Relaxed structures: amorphous Mg50Si50 oxynitride with 6% N

A learned potential made each cell by melting and quenching, and set its density. DFT then relaxed only the atoms.

A cell of the glass (Mg16N2O45Si16), relaxed in r2SCAN:
79
Lattice="9.9739 0 0 0 9.9739 0 0 0 9.9739" pbc="T T T"
Si 2.131 5.914 0.01
Mg 4.233 4.213 0.135
O 3.743 6.256 0.059
Mg 0.955 2.681 0.204
O 2.127 4.312 0.378
O 6.202 0.581 0.654
O 8.731 4.612 0.771
Mg 9.234 6.564 0.778
O 1.193 6.723 1.042
O 5.535 8.061 0.997
O 1.879 9.621 1.257
Si 5.812 9.46 1.75
O 1.068 2.312 2.097
Mg 4.76 6.523 2.067
O 4.153 4.521 2.321
O 8.322 6.882 2.4
Mg 2.628 1.082 2.476
Mg 2.068 3.971 2.529
Mg 1.601 8.052 2.497
O 4.462 9.923 2.61
Mg 8.712 4.561 2.802
O 6.985 9.427 2.862
O 3.452 7.476 3.152
O 0.632 4.928 3.396
O 6.064 6.46 3.603
Mg 0.038 1.905 3.729
O 5.86 3.003 3.72
Si 4.413 3.752 3.788
Si 7.579 6.925 3.847
Si 3.767 8.946 3.795
O 8.396 2.961 3.944
O 2.307 9.643 3.905
O 9.227 0.147 3.996
N 3.108 2.681 3.992
O 0.615 7.538 4.135
Si 7.713 9.718 4.29
Si 0.247 6.03 4.521
O 8.562 5.777 4.593
Si 7.041 2.643 4.759
O 4.405 4.786 5.021
O 4.712 8.717 5.047
O 6.922 0.994 5.105
Mg 4.731 6.714 5.141
N 7.584 8.204 5.113
Mg 0.724 9.406 5.134
O 1.054 1.602 5.436
Si 2.633 2.085 5.542
O 0.882 5.662 5.983
O 3.58 0.942 6.193
O 6.883 3.474 6.155
Mg 5.322 0.071 6.439
O 6.54 6.151 6.49
O 3.289 6.567 6.674
Si 7.178 7.668 6.738
Mg 3.64 4.603 6.777
O 1.046 8.133 6.824
O 2.522 3.056 6.915
O 9.466 0.132 7.014
Si 1.726 6.645 6.974
Si 6.542 4.667 7.232
Mg 0.403 1.842 7.398
O 5.99 8.432 7.516
O 8.522 7.667 7.71
Si 9.76 8.739 7.742
O 5.143 4.466 8.021
O 5.55 1.191 8.082
Mg 3.492 1.449 8.156
O 7.768 4.8 8.292
O 1.476 6.103 8.496
O 9.461 2.859 8.886
O 3.176 9.187 8.91
O 1.618 1.21 8.999
Mg 4.691 7.987 9.108
O 0.396 8.826 9.245
Si 8.237 3.745 9.442
Si 5.768 1.726 9.57
Si 1.813 9.655 9.632
O 6.899 2.894 9.822
O 4.284 2.301 9.96

A cell of the glass (Mg17N4O45Si17), relaxed in r2SCAN:
83
Lattice="10.1371 0 0 0 10.1371 0 0 0 10.1371" pbc="T T T"
O 7.064 2.856 0.155
O 4.548 8.984 0.443
O 1.621 6.656 0.654
N 6.437 6.961 0.864
Mg 8.351 1.383 1.035
O 4.329 2.426 1.007
Si 2.979 3.369 1.219
Si 8.129 6.886 1.224
Si 1.371 0.881 1.334
Si 5.953 2.629 1.288
O 8.467 5.308 1.515
O 2.551 9.877 1.589
O 10.067 0.352 1.829
N 1.733 2.432 2.026
Mg 5.149 5.891 2.004
Si 3.908 9.019 1.975
O 6.579 1.345 2.064
O 3.413 4.668 2.127
O 5.966 3.997 2.214
Mg 2.105 6.195 2.425
O 3.725 7.448 2.387
O 9.127 2.795 2.489
O 8.666 7.66 2.547
Mg 7.776 4.133 3.018
Si 0.471 3.005 3.092
O 4.711 9.587 3.243
Mg 9.401 9.299 3.288
O 1.153 7.451 3.539
O 0.685 4.588 3.551
Mg 4.663 3.978 3.752
Mg 6.148 0.752 3.863
Mg 9.556 6.343 3.858
O 5.214 5.925 3.985
Mg 4.465 7.827 4.275
O 7.74 9.627 4.423
O 7.805 5.579 4.459
O 0.597 2.169 4.56
O 6.132 2.745 4.567
O 0.869 9.626 4.835
O 3.217 3.701 4.931
Si 1.362 8.01 5.047
Si 6.394 6.017 5.142
Mg 1.262 4.101 5.47
Si 1.136 0.952 5.577
O 2.9 7.866 5.606
O 2.748 1.215 5.659
O 0.126 7.218 5.748
N 6.121 7.607 5.751
Si 7.033 9.067 5.763
O 5.77 0.047 5.928
Si 6.174 3.2 6.137
Si 3.291 2.686 6.188
O 5.927 4.821 6.187
O 9.771 4.35 6.399
O 7.591 2.825 6.82
N 4.818 2.383 6.877
O 0.517 1.014 7.035
O 2.2 3.378 7.147
O 8.004 9.323 7.083
Mg 9.579 6.172 7.215
Mg 4.363 7.967 7.155
Si 5.096 0.75 7.289
Si 8.759 3.748 7.503
O 3.943 9.87 7.816
O 8.155 5.12 8.168
O 6.278 0.807 8.388
O 0.9 6.231 8.463
Si 7.338 9.741 8.54
Mg 0.049 0.107 8.648
Mg 1.282 2.783 8.72
O 9.48 3.048 8.806
O 6.392 8.434 8.759
O 4.286 6.96 8.985
O 1.128 8.713 9.182
Mg 2.649 5.718 9.295
Mg 2.853 9.664 9.462
O 8.46 0.06 9.575
Si 0.605 7.264 9.7
O 1.479 1.082 9.831
O 2.468 3.883 9.919
Si 5.469 7.727 9.883
Mg 8.266 4.324 9.967
O 9.145 7.307 10.089

A cell of the glass (Mg16N2O45Si16), relaxed in r2SCAN:
79
Lattice="9.9739 0 0 0 9.9739 0 0 0 9.9739" pbc="T T T"
O 5.448 1.296 0.032
O 7.219 3.031 0.028
Si 3.872 0.889 0.118
Si 5.863 7.029 0.092
O 1.494 7.795 0.143
Mg 0.621 2.445 0.176
O 0.647 0.358 0.394
O 2.911 2.199 0.374
Mg 7.916 4.711 0.608
Si 3.087 3.764 0.897
O 6.217 5.655 0.863
Mg 0.852 6.095 0.856
O 1.562 4.267 1.043
N 5.899 8.346 1.17
O 3.702 0.014 1.482
Mg 7.513 1.956 1.727
O 9.431 2.335 1.776
O 7.993 0.095 2.119
Mg 9.936 0.471 2.214
O 4.011 3.783 2.216
Si 4.612 8.87 2.171
Si 7.041 8.827 2.361
Mg 5.79 4.667 2.547
O 8.456 4.896 2.491
O 0.337 6.698 2.68
O 7.858 7.563 2.848
O 3.637 7.855 2.977
Si 8.816 6.315 3.183
O 6.575 2.877 3.261
Mg 9.845 3.441 3.271
O 5.742 9.369 3.323
O 1.166 9.747 3.675
O 1.596 2.502 3.83
O 5.456 5.977 3.846
Mg 1.637 7.664 3.763
Mg 3.558 2.973 3.958
Si 4.196 6.81 4.258
O 2.795 6.031 4.398
Si 1.907 1.016 4.458
O 3.536 0.953 4.483
Si 7.162 2.716 4.773
O 8.65 6.089 4.773
O 8.77 2.778 4.871
Mg 4.987 9.767 5.174
O 6.564 1.316 5.437
O 0.776 7.453 5.54
O 4.439 7.812 5.518
O 6.505 3.864 5.747
O 3.804 3.678 5.815
Si 9.766 6.227 5.933
O 1.308 1.012 5.977
O 0.528 4.787 6.049
Mg 2.425 5.18 6.078
Mg 0.329 9.217 6.209
O 8.551 9.747 6.215
Mg 0.084 2.85 6.45
Si 5.171 3.879 6.648
Si 7.205 0.382 6.699
O 5.976 9.346 6.88
Mg 5.6 7.477 7.174
O 8.978 6.708 7.266
O 5.047 5.356 7.368
O 2.551 6.109 7.785
Mg 1.859 1.066 7.874
O 5.322 2.861 7.907
O 7.384 1.317 8.037
O 1.112 9.166 8.007
O 0.702 2.528 8.238
Si 3.895 5.718 8.559
Mg 2.784 8.136 8.605
O 3.378 0.16 8.768
Si 8.6 6.999 8.789
O 6.969 7.069 8.792
Si 6.358 2.168 8.951
N 4.476 7.173 9.137
O 8.988 8.451 9.39
Si 0.544 8.978 9.536
O 3.807 4.524 9.63
O 9.181 5.851 9.747

A cell of the glass (Mg17N4O45Si17), relaxed in r2SCAN:
83
Lattice="10.1371 0 0 0 10.1371 0 0 0 10.1371" pbc="T T T"
O 0.275 5.872 0.122
Mg 0.448 2.167 0.342
Si 1.407 7.017 0.394
N 2.803 6.03 0.779
O 3.811 9.89 0.881
O 6.878 9.967 0.957
Mg 8.862 6.439 1.397
Mg 5.421 1.054 1.526
Mg 5.339 3.886 1.47
O 1.16 8.103 1.51
O 6.697 2.556 1.813
O 9.354 2.555 1.912
O 4.133 2.412 2.026
O 1.642 1.56 2.101
O 7.784 4.872 2.115
Mg 2.173 9.628 2.064
Si 7.998 3.282 2.404
Si 3.192 5.626 2.446
O 6.932 7.691 2.406
Si 7.155 9.24 2.361
O 4.783 5.359 2.634
Si 2.731 2.605 2.75
O 2.383 4.203 2.774
O 8.705 9.555 2.865
Mg 10.053 1.088 3.089
Mg 6.563 6.03 3.207
O 9.569 6.916 3.262
O 6.131 0.025 3.365
O 2.774 6.736 3.619
Si 9.728 8.451 3.657
O 0.909 9.466 3.681
O 7.975 3.11 4.092
O 2.847 2.075 4.331
O 4.093 8.918 4.269
Si 5.364 9.802 4.755
Si 3.259 7.628 4.895
O 9.935 1.502 5.032
O 7.198 5.912 5.041
Si 9.182 2.913 5.258
Mg 9.19 6.125 5.335
O 9.32 8.444 5.255
O 4.783 3.642 5.38
Si 3.886 2.333 5.528
O 9.95 4.279 5.46
O 4.844 0.976 5.658
Mg 6.699 4.119 5.654
Mg 0.794 9.689 5.706
O 4.255 6.806 5.9
O 2.171 8.227 5.935
O 6.303 9.147 5.886
Mg 6.235 7 6.356
O 8.049 2.754 6.514
Mg 4.039 4.985 6.702
Mg 8.318 9.237 6.733
O 3.111 2.544 6.962
O 5.915 5.128 7.301
O 0.011 9.621 7.538
Mg 5.678 0.168 7.575
O 9.351 6.06 7.657
Mg 2.965 7.643 7.714
O 7.405 7.803 7.713
O 7.618 0.69 8.114
Si 8.094 2.308 8.116
O 2.92 5.71 8.182
O 4.341 9.021 8.39
Si 2.908 2.16 8.574
Mg 0.267 4.643 8.637
O 6.85 3.115 8.739
Si 8.295 6.806 8.656
N 2.193 0.584 8.826
O 9.484 2.766 8.798
Si 6.209 4.627 8.834
Si 0.833 9.675 8.925
O 4.444 1.414 8.962
O 1.577 8.134 9.157
N 2.19 3.438 9.428
O 7.388 5.624 9.39
Si 3.69 10.087 9.432
Si 3.217 4.888 9.613
N 4.841 4.491 9.753
Mg 8.243 9.656 9.783
O 8.684 7.762 9.916
O 10.068 0.183 10.108

A cell of the glass (Mg16N2O45Si16), relaxed in r2SCAN:
79
Lattice="9.9739 0 0 0 9.9739 0 0 0 9.9739" pbc="T T T"
O 9.844 4.667 0.013
O 0.361 9.143 0.005
Si 1.293 5.52 0.23
O 5.243 6.624 0.203
O 2.609 4.632 0.474
Mg 5.368 2.963 0.615
O 5.272 9.212 0.662
O 2.997 7.929 0.911
Mg 0.295 1.07 0.95
N 3.896 1.638 1.029
O 6.965 1.889 1.115
Si 4.555 7.859 1.143
O 7.463 5.984 1.275
O 0.854 6.488 1.39
Si 5.902 5.867 1.597
Mg 1.24 8.38 1.758
O 5.167 4.478 1.872
O 1.674 0.298 2.039
Si 2.819 1.41 2.324
Mg 3.166 4.372 2.334
Mg 9.139 6.228 2.286
O 9.206 1.959 2.39
Si 7.64 1.59 2.544
N 5.248 7.167 2.58
O 2.047 2.797 2.728
O 9.654 8.092 2.914
O 7.676 9.956 2.912
O 9.88 4.96 3.588
O 3.561 0.917 3.701
O 6.821 2.362 3.749
Mg 0.202 2.918 3.738
O 2.597 5.562 3.844
Si 8.562 8.892 3.762
Si 5.882 7.733 4.046
O 7.487 7.691 4.149
Si 1.157 5.268 4.527
O 5.324 9.169 4.474
Si 3.865 9.825 4.837
O 2.802 8.578 4.941
O 9.326 9.444 5.07
Si 7.274 2.41 5.325
O 8.879 2.582 5.305
O 1.349 3.811 5.3
Mg 3.266 6.671 5.312
O 5.367 6.721 5.259
Mg 0.954 8.482 5.535
O 1.016 6.443 5.669
O 7.077 1.059 6.176
O 6.433 3.551 6.204
O 4.058 0.535 6.272
Mg 9.084 0.843 6.43
O 0.985 1.551 6.75
Si 1.226 3.148 6.774
Si 5.439 6.75 6.921
Mg 5.766 0.06 7.155
O 3.939 6.225 7.189
O 0.059 4.079 7.537
Mg 0.238 6.328 7.512
O 0.765 8.532 7.508
Mg 2.841 1.277 7.557
O 2.592 3.289 7.613
O 6.587 5.722 7.56
O 5.913 8.109 7.607
Si 6.408 4.081 7.734
O 8.457 9.914 8.205
O 7.715 3.519 8.582
Mg 3.411 4.813 8.575
O 8.821 7.296 8.625
Si 9.52 8.776 8.611
O 5.191 3.89 8.749
O 1.684 6.275 8.8
O 5.618 1.072 8.882
O 3.269 9.912 8.912
Si 9.329 3.565 8.95
Mg 2.191 8.291 9.049
Mg 6.985 7.047 9.154
Mg 7.562 1.355 9.286
O 9.563 2.074 9.421
Si 4.453 0.495 9.907

A cell of the glass (Mg16N4O44Si17), relaxed in r2SCAN:
81
Lattice="10.0687 0 0 0 10.0687 0 0 0 10.0687" pbc="T T T"
Si 5.909 3.043 0.047
O 9.866 2.376 0.089
O 6.112 8.922 0.097
O 6.612 1.588 0.303
O 2.327 5.537 0.278
O 4.772 5.945 0.855
O 8.54 9.258 0.851
O 3.53 1.894 1.008
Mg 0.112 0.464 1.052
O 3.502 9.164 1.103
Mg 5.104 0.277 1.343
Mg 8.323 2.732 1.258
Si 7.12 8.542 1.355
Mg 6.65 5.334 1.497
O 5.486 3.438 1.645
Si 3.329 5.876 1.603
O 7.65 7.019 1.555
Mg 9.686 7.532 1.588
Si 3.967 2.988 2.104
O 0.925 8.987 2.205
O 3.229 4.42 2.431
Si 2.562 8.682 2.351
O 9.102 1.346 2.456
O 7.972 4.198 2.58
N 2.854 7.037 2.686
O 6.367 9.209 2.651
O 1.325 2.003 3.441
O 3.967 2.13 3.493
O 9.939 6.909 3.623
O 2.866 9.756 3.696
Si 9.824 1.643 3.845
Si 2.674 1.306 4.065
Si 7.928 3.983 4.171
Mg 9.767 8.744 4.277
Mg 2.941 5.856 4.459
O 8.891 2.732 4.624
O 6.385 3.758 4.634
Mg 6.245 8.727 4.655
Si 9.986 5.955 4.949
O 9.924 0.475 4.955
O 1.201 4.976 5.106
O 8.547 5.18 5.073
O 5.815 6.951 5.315
O 8.099 8.708 5.463
O 3.898 4.378 5.644
O 2.592 1.411 5.663
O 2.938 7.401 5.651
Si 5.385 3.814 5.918
O 5.084 9.853 5.872
Mg 3.123 9.468 5.962
O 9.897 7.002 6.245
Mg 2.211 3.419 6.256
O 5.331 2.362 6.582
Mg 8.847 0.88 6.68
Si 5.967 6.571 6.837
Si 8.68 7.985 6.808
O 6.185 4.858 6.997
Si 5.466 0.809 7.085
Si 3.034 7.167 7.234
O 7.028 0.621 7.497
O 7.483 7.001 7.476
O 9.082 2.833 7.649
O 2.197 5.836 7.863
N 4.638 6.94 7.876
N 2.386 8.575 7.896
N 9.407 9.142 7.852
Mg 7.917 4.461 8.053
O 1.682 2.82 8.174
O 4.447 0.514 8.346
Si 0.881 8.897 8.628
Si 0.186 3.074 8.76
O 0.046 4.786 9.014
O 4.708 3.409 9.14
Mg 4.239 5.287 9.084
Mg 2.871 1.502 9.215
Si 1.232 5.906 9.189
Mg 4.279 8.704 9.215
Mg 7.568 10.03 9.247
O 1.212 0.112 9.556
O 0.586 7.367 9.581
O 7.178 4.102 9.912
